Relaxed structures from a DFT study of interstitial O in a stack of monoclinic HfO2(010) between Mo(110) electrodes with 5.6 more O per nm²

They can include metastable forms and reference structures, such as a clean host or a free molecule. Learned potentials proposed many of the starting structures, and made any amorphous part.

A periodic cell (Hf56Mo75O125), relaxed in HSE06:
256
Lattice="10.59 0 0 -1.6816 10.0883 0 -0.1836 -0.7258 30.254" pbc="T T T"
Mo 7.878 5.641 0.031
Mo 7.607 0.493 0.118
Mo 4.987 2.489 0.084
Mo 7.655 3.078 0.111
Mo -0.044 6.473 0.105
Mo 8.129 8.313 0.073
Mo 0.221 9.114 0.141
Mo -0.158 3.812 0.158
Mo 3.774 3.43 2.147
Mo 4.018 6.109 2.136
Mo 4.238 8.786 2.13
Mo 7.016 9.489 2.146
Mo 0.797 0.036 2.158
Mo 3.505 0.714 2.188
Mo 6.196 1.381 2.16
Mo 1.034 2.709 2.189
Mo 9.153 4.767 2.245
Mo 1.318 5.445 2.238
Mo 6.676 6.777 2.231
Mo -1.152 7.404 2.224
Mo 1.548 8.09 2.219
Mo 8.98 2.08 2.256
Mo 6.478 4.091 2.256
Mo 7.431 0.397 4.402
Mo 10.127 1.064 4.399
Mo 2.276 1.737 4.402
Mo 4.974 2.415 4.374
Mo 7.683 3.099 4.388
Mo -0.176 3.751 4.428
Mo 2.528 4.447 4.386
Mo 5.208 5.093 4.407
Mo 7.952 5.769 4.427
Mo 0.068 6.435 4.437
Mo 2.804 7.144 4.409
Mo 5.506 7.789 4.369
Mo 8.224 8.474 4.427
Mo 0.323 9.121 4.414
Mo 3.046 9.802 4.359
Mo 6.212 1.371 6.51
Mo 1.085 2.759 6.544
Mo 3.518 0.755 6.574
Mo 8.949 2.065 6.608
Mo 6.43 4.086 6.571
Mo 9.193 4.779 6.63
Mo 1.302 5.442 6.622
Mo 3.989 6.115 6.626
Mo 6.7 6.771 6.577
Mo 1.56 8.154 6.629
Mo 4.266 8.827 6.637
Mo 6.978 9.438 6.615
Mo 0.8 0.032 6.654
Mo 3.754 3.43 6.657
Mo -1.17 7.425 6.662
Mo 10.21 1.301 8.676
Mo 5.056 2.286 8.702
Mo 7.594 2.924 8.691
Mo 7.881 5.655 8.725
Mo 0.292 9.193 8.694
Mo 3.201 9.77 8.731
Mo 7.5 0.448 8.823
Mo 2.271 1.724 8.772
Mo -0.168 3.907 8.838
Mo 2.418 4.337 8.808
Mo 5.309 5.169 8.836
Mo 2.664 7.182 8.834
Mo 5.528 7.694 8.809
Mo 0.097 6.562 8.934
Mo 8.006 8.431 8.892
O 9.336 0.084 9.96
O 3.58 5.535 10.034
O -0.867 8.138 10.12
O 9.421 5.443 10.15
O 3.956 8.228 10.163
O 2.147 0.258 10.547
O -0.272 2.521 10.504
O 2.361 2.916 10.487
O 6.55 5.261 10.534
O 4.98 2.786 10.625
O 1.394 7.107 10.608
O 6.769 7.857 10.553
O 7.748 2.96 10.659
O 7.061 0.388 10.886
Hf 3.612 1.497 11.506
Hf 8.784 1.46 11.572
Hf 8.026 6.43 11.572
Hf 2.885 6.4 11.773
Hf 0.303 8.699 11.891
Hf 0.885 3.439 11.969
Hf 6.299 3.612 11.97
Hf 5.521 8.798 11.992
O 2.529 4.635 12.492
O 2.037 9.743 12.47
O 8.87 -0.283 12.691
O 7.961 4.801 12.7
O -1.17 7.39 12.794
O 4.166 7.444 12.891
O 2.199 2.206 13.018
O -0.487 2.299 13.074
O 4.85 2.292 13.054
O 7.486 2.321 13.135
O 6.786 7.328 13.111
O 1.523 7.381 13.129
O 5.211 4.819 13.212
O 1.003 -0.303 13.342
O 0.06 4.771 13.312
O 6.284 -0.261 13.513
Hf 3.604 3.675 14.066
Hf 8.199 8.692 14.077
Hf 8.873 3.814 14.245
Hf 2.921 8.761 14.17
Hf 0.93 1.362 14.595
Hf 6.265 1.437 14.626
Hf 5.482 6.318 14.626
Hf 0.338 6.406 14.605
O 3.451 5.55 14.811
O 9.859 0.301 15.237
O 4.506 0.406 15.224
O 7.016 5.126 15.326
O 9.396 5.353 15.432
O 7.697 2.725 15.644
O 2.374 2.785 15.553
O 4.991 2.891 15.617
O -0.975 7.821 15.563
O 1.668 7.839 15.648
O 6.937 7.793 15.638
O 4.278 7.904 15.603
O -0.252 2.769 15.701
O 1.897 0.348 16.053
O 7.184 0.332 16.082
O 1.235 5.375 16.061
O 5.086 5.647 16.587
Hf 8.198 6.471 16.633
Hf 3.611 1.448 16.733
Hf 8.896 1.406 16.747
Hf 3.035 6.344 16.69
Hf 6.224 3.976 17.001
Hf 0.292 8.688 17.139
Hf 5.539 8.673 17.15
Hf 1.046 3.669 17.158
O 3.641 -0.301 17.819
O 8.934 -0.34 17.829
O 2.831 4.659 17.838
O 8.001 4.79 17.777
O -1.159 7.346 18.137
O -0.39 2.293 18.219
O 4.893 2.304 18.17
O 2.243 2.274 18.268
O 7.581 2.311 18.275
O 1.482 7.327 18.306
O 6.783 7.311 18.294
O 4.112 7.387 18.253
O 0.103 4.737 18.611
O 1.011 -0.338 18.657
O 6.294 -0.31 18.653
O 5.536 4.624 18.862
Hf 8.935 3.698 19.258
Hf 2.873 8.731 19.305
Hf 8.179 8.705 19.29
Hf 3.73 3.667 19.351
Hf 0.975 1.396 19.735
Hf 6.292 1.448 19.681
Hf 0.169 6.454 19.73
Hf 5.463 6.454 19.741
O 4.546 0.375 20.415
O 9.85 0.353 20.415
O 3.694 5.431 20.414
O 8.97 5.439 20.373
O 2.42 2.786 20.811
O 7.708 2.832 20.79
O 1.59 7.857 20.822
O 6.884 7.866 20.802
O -0.241 2.806 20.869
O 5.063 2.781 20.905
O -1.048 7.834 20.87
O 4.231 7.843 20.919
O 7.203 0.39 21.241
O 1.062 5.406 21.245
O 1.901 0.368 21.276
O 6.335 5.458 21.319
Hf 3.649 1.396 21.902
Hf 8.933 1.433 21.877
Hf 2.803 6.47 21.915
Hf 8.092 6.47 21.894
Hf 1.063 3.652 22.323
Hf 6.356 3.683 22.319
Hf 0.232 8.709 22.334
Hf 5.512 8.742 22.329
O 8.933 -0.288 23.033
O 2.799 4.722 23.011
O 8.105 4.732 22.986
O 3.635 -0.312 23.064
O -0.355 2.27 23.4
O 4.917 2.281 23.408
O 7.573 2.299 23.444
O -1.215 7.351 23.409
O 2.279 2.289 23.509
O 1.431 7.333 23.467
O 4.065 7.342 23.464
O 6.721 7.356 23.468
O 6.257 -0.312 23.849
O 0.161 4.716 23.832
O 1.025 -0.326 23.887
O 5.442 4.712 23.863
Hf 3.695 3.677 24.484
Hf 9 3.685 24.459
Hf 2.869 8.759 24.537
Hf 8.173 8.758 24.472
Hf 6.268 1.441 24.916
Hf 0.16 6.425 24.914
Hf 5.45 6.447 24.931
Hf 1.023 1.388 24.987
O 9.009 5.414 25.599
O 9.952 0.312 25.718
O 3.729 5.352 25.661
O 4.615 0.351 25.773
O 7.685 2.859 25.922
O 6.935 7.865 25.945
O -0.267 2.8 26.025
O 2.381 2.857 26.038
O 1.607 7.789 25.961
O 5.078 2.81 26.05
O -1.019 7.828 26.146
O 4.261 7.754 26.229
O 7.293 0.342 26.31
O 6.401 5.475 26.445
O 2.098 0.348 26.512
O 1.03 5.404 26.474
Hf 8.885 1.508 27.065
Hf 2.791 6.356 27.138
Hf 8.141 6.485 27.128
Hf 3.688 1.655 27.171
Hf 0.312 8.641 27.443
Hf 5.687 8.754 27.392
Hf 6.419 3.731 27.525
Hf 0.895 3.598 27.586
O 8.065 4.838 28.271
O 8.696 -0.096 28.434
O 7.423 2.212 28.369
O -0.428 2.191 28.538
O 6.809 7.386 28.526
O 1.992 7.785 28.504
O 2.183 2.345 28.564
O 4.747 3.041 28.552
O 2.17 4.926 28.563
O -0.874 7.21 28.753
O 3.929 0.487 28.915
O 4.23 6.046 28.892
O 1.148 -0.287 28.972
O 4.526 8.777 29.089
Mo 9.944 0.395 30.078
Mo 2.168 1.007 30.216
Mo 2.172 3.665 30.242
Mo 5.029 4.477 30.205
Mo 2.496 6.341 30.173
Mo 5.422 7.064 30.195
Mo 2.691 8.994 30.221

A periodic cell (Hf56Mo75O125), relaxed in HSE06:
256
Lattice="10.59 0 0 -1.6816 10.0883 0 -0.1836 -0.7258 30.254" pbc="T T T"
Mo 7.877 5.647 0.028
Mo 7.611 0.504 0.113
Mo 5.003 2.495 0.086
Mo 7.658 3.084 0.111
Mo -0.041 6.476 0.111
Mo 8.137 8.322 0.067
Mo 0.243 9.111 0.134
Mo -0.149 3.813 0.161
Mo 3.779 3.434 2.146
Mo 4.023 6.114 2.136
Mo 4.243 8.79 2.132
Mo 7.023 9.496 2.145
Mo 0.805 0.037 2.154
Mo 3.514 0.721 2.191
Mo 6.204 1.386 2.167
Mo 1.042 2.714 2.188
Mo 9.16 4.77 2.248
Mo 1.324 5.45 2.241
Mo 6.682 6.787 2.233
Mo -1.145 7.41 2.222
Mo 1.556 8.093 2.224
Mo 8.988 2.084 2.256
Mo 6.484 4.098 2.261
Mo 7.438 0.404 4.401
Mo 10.134 1.073 4.399
Mo 2.279 1.742 4.402
Mo 4.98 2.421 4.378
Mo 7.688 3.105 4.389
Mo -0.172 3.758 4.43
Mo 2.536 4.453 4.389
Mo 5.213 5.098 4.407
Mo 7.958 5.777 4.429
Mo 0.073 6.441 4.44
Mo 2.807 7.149 4.412
Mo 5.511 7.793 4.373
Mo 8.23 8.481 4.428
Mo 0.327 9.127 4.414
Mo 3.052 9.805 4.366
Mo 6.216 1.379 6.515
Mo 1.092 2.77 6.547
Mo 3.522 0.76 6.579
Mo 8.952 2.073 6.607
Mo 6.436 4.09 6.573
Mo 9.196 4.785 6.63
Mo 1.305 5.453 6.628
Mo 3.994 6.119 6.639
Mo 6.702 6.775 6.577
Mo 1.565 8.161 6.637
Mo 4.269 8.831 6.635
Mo 6.982 9.443 6.614
Mo 0.803 0.04 6.657
Mo 3.76 3.435 6.652
Mo -1.168 7.431 6.664
Mo 10.212 1.307 8.666
Mo 5.054 2.298 8.703
Mo 7.607 2.934 8.696
Mo 7.884 5.655 8.722
Mo 0.291 9.202 8.696
Mo 3.201 9.78 8.73
Mo 7.499 0.446 8.806
Mo 2.288 1.734 8.776
Mo -0.15 3.911 8.844
Mo 2.43 4.333 8.816
Mo 5.307 5.16 8.836
Mo 2.678 7.197 8.841
Mo 5.527 7.704 8.815
Mo 0.094 6.565 8.929
Mo 8.004 8.427 8.888
O 9.346 0.078 9.95
O 3.583 5.52 10.053
O -0.879 8.148 10.133
O 9.415 5.451 10.159
O 3.971 8.195 10.23
O -0.238 2.53 10.5
O 2.403 2.93 10.511
O 2.152 0.269 10.565
O 5.007 2.777 10.645
O 6.541 5.259 10.557
O 1.378 7.119 10.605
O 6.777 7.856 10.558
O 7.766 2.971 10.672
O 7.054 0.395 10.88
Hf 8.803 1.436 11.521
Hf 3.635 1.494 11.504
Hf 8.02 6.413 11.557
Hf 2.862 6.407 11.755
Hf 0.288 8.7 11.878
Hf 0.95 3.429 11.958
Hf 6.315 3.618 11.981
Hf 5.488 8.797 11.954
O 2.045 9.723 12.464
O 2.565 4.68 12.619
O 8.856 -0.294 12.669
O 7.929 4.802 12.738
O -1.194 7.381 12.822
O 4.127 7.416 12.932
O 2.24 2.193 13.013
O -0.424 2.252 13.028
O 4.881 2.3 13.082
O 7.538 2.297 13.13
O 6.752 7.326 13.093
O 1.474 7.361 13.137
O 0.036 4.75 13.28
O 5.268 4.829 13.289
O -0.67 9.767 13.359
O 6.277 -0.291 13.52
Hf 3.671 3.679 14.141
Hf 8.964 3.688 14.135
Hf 8.164 8.715 14.091
Hf 2.87 8.774 14.156
Hf 0.144 6.436 14.537
Hf 0.961 1.352 14.582
Hf 6.266 1.43 14.609
Hf 5.469 6.46 14.559
O 3.693 5.447 15.15
O 9.841 0.34 15.222
O 4.492 0.399 15.212
O 9.02 5.41 15.221
O 2.372 2.76 15.534
O 7.692 2.813 15.613
O -1.05 7.834 15.608
O 1.591 7.853 15.614
O 4.242 7.851 15.62
O 6.892 7.853 15.598
O -0.261 2.788 15.658
O 5.022 2.848 15.672
O 1.049 5.402 15.978
O 6.367 5.399 16.006
O 1.875 0.338 16.057
O 7.169 0.382 16.092
Hf 2.81 6.466 16.713
Hf 8.093 6.476 16.738
Hf 3.594 1.418 16.752
Hf 8.901 1.428 16.758
Hf 1 3.684 17.136
Hf 6.322 3.678 17.172
Hf 0.225 8.696 17.169
Hf 5.52 8.708 17.183
O 2.792 4.643 17.632
O 3.616 -0.315 17.828
O 8.927 -0.313 17.826
O 8.073 4.748 17.829
O 4.106 7.364 18.134
O -0.442 2.331 18.226
O 4.886 2.274 18.176
O -1.187 7.335 18.17
O 2.212 2.289 18.252
O 7.52 2.31 18.265
O 1.481 7.327 18.252
O 6.749 7.34 18.29
O 0.97 -0.315 18.641
O 0.182 4.739 18.636
O 5.343 4.72 18.583
O 6.289 -0.307 18.657
Hf 3.625 3.692 19.255
Hf 2.907 8.705 19.332
Hf 8.167 8.711 19.312
Hf 8.947 3.769 19.39
Hf 0.948 1.403 19.768
Hf 6.284 1.418 19.776
Hf 5.432 6.339 19.847
Hf 0.317 6.435 19.809
O 3.416 5.537 20.048
O 9.841 0.342 20.433
O 4.552 0.379 20.425
O 6.984 5.195 20.597
O 9.356 5.368 20.582
O 7.716 2.737 20.784
O 2.4 2.798 20.792
O 5.028 2.849 20.819
O -1.006 7.846 20.838
O 6.903 7.819 20.844
O 1.637 7.853 20.819
O -0.238 2.783 20.901
O 4.242 7.911 20.858
O 7.199 0.332 21.259
O 1.907 0.366 21.259
O 1.196 5.4 21.314
O 5.029 5.645 21.816
Hf 8.188 6.48 21.814
Hf 3.636 1.429 21.895
Hf 8.892 1.425 21.923
Hf 3 6.353 21.91
Hf 6.226 4 22.165
Hf 0.287 8.7 22.338
Hf 1.062 3.656 22.351
Hf 5.517 8.682 22.357
O 8.001 4.809 22.974
O 3.631 -0.289 23.057
O 8.915 -0.309 23.057
O 2.807 4.679 23.08
O -0.383 2.274 23.425
O 4.868 2.28 23.385
O 7.565 2.328 23.433
O -1.169 7.358 23.387
O 2.249 2.272 23.51
O 1.473 7.338 23.485
O 6.761 7.322 23.484
O 4.093 7.391 23.529
O 6.252 -0.288 23.84
O 0.099 4.729 23.806
O 1.022 -0.328 23.88
O 5.527 4.609 24.058
Hf 8.925 3.71 24.42
Hf 3.711 3.647 24.527
Hf 8.181 8.734 24.463
Hf 2.865 8.777 24.53
Hf 6.266 1.484 24.848
Hf 0.164 6.427 24.891
Hf 5.46 6.425 24.933
Hf 0.989 1.385 24.968
O 8.971 5.436 25.582
O 9.94 0.302 25.723
O 3.718 5.351 25.682
O 4.597 0.358 25.773
O 7.667 2.886 25.929
O -0.293 2.814 26.017
O 1.608 7.795 25.981
O 6.934 7.873 25.954
O 2.364 2.845 26.057
O 5.069 2.787 26.087
O -1.02 7.822 26.144
O 7.275 0.371 26.304
O 4.257 7.751 26.265
O 2.084 0.347 26.52
O 1.02 5.402 26.464
O 6.371 5.511 26.529
Hf 8.875 1.522 27.047
Hf 2.788 6.369 27.132
Hf 8.133 6.484 27.132
Hf 3.687 1.627 27.171
Hf 0.303 8.643 27.422
Hf 5.683 8.776 27.367
Hf 0.903 3.588 27.548
Hf 6.409 3.729 27.518
O 8.078 4.837 28.285
O 8.689 -0.076 28.442
O 7.432 2.228 28.382
O -0.423 2.199 28.533
O 6.812 7.413 28.544
O 1.968 7.792 28.538
O 2.181 2.346 28.582
O 4.746 3.05 28.578
O 2.159 4.931 28.563
O -0.878 7.212 28.778
O 3.939 0.492 28.93
O 4.224 6.05 28.908
O 1.159 -0.29 28.979
O 4.534 8.783 29.092
Mo 9.947 0.403 30.072
Mo 2.168 1.007 30.22
Mo 2.166 3.671 30.232
Mo 5.034 4.492 30.212
Mo 2.498 6.341 30.175
Mo 5.425 7.077 30.192
Mo 2.706 9 30.23
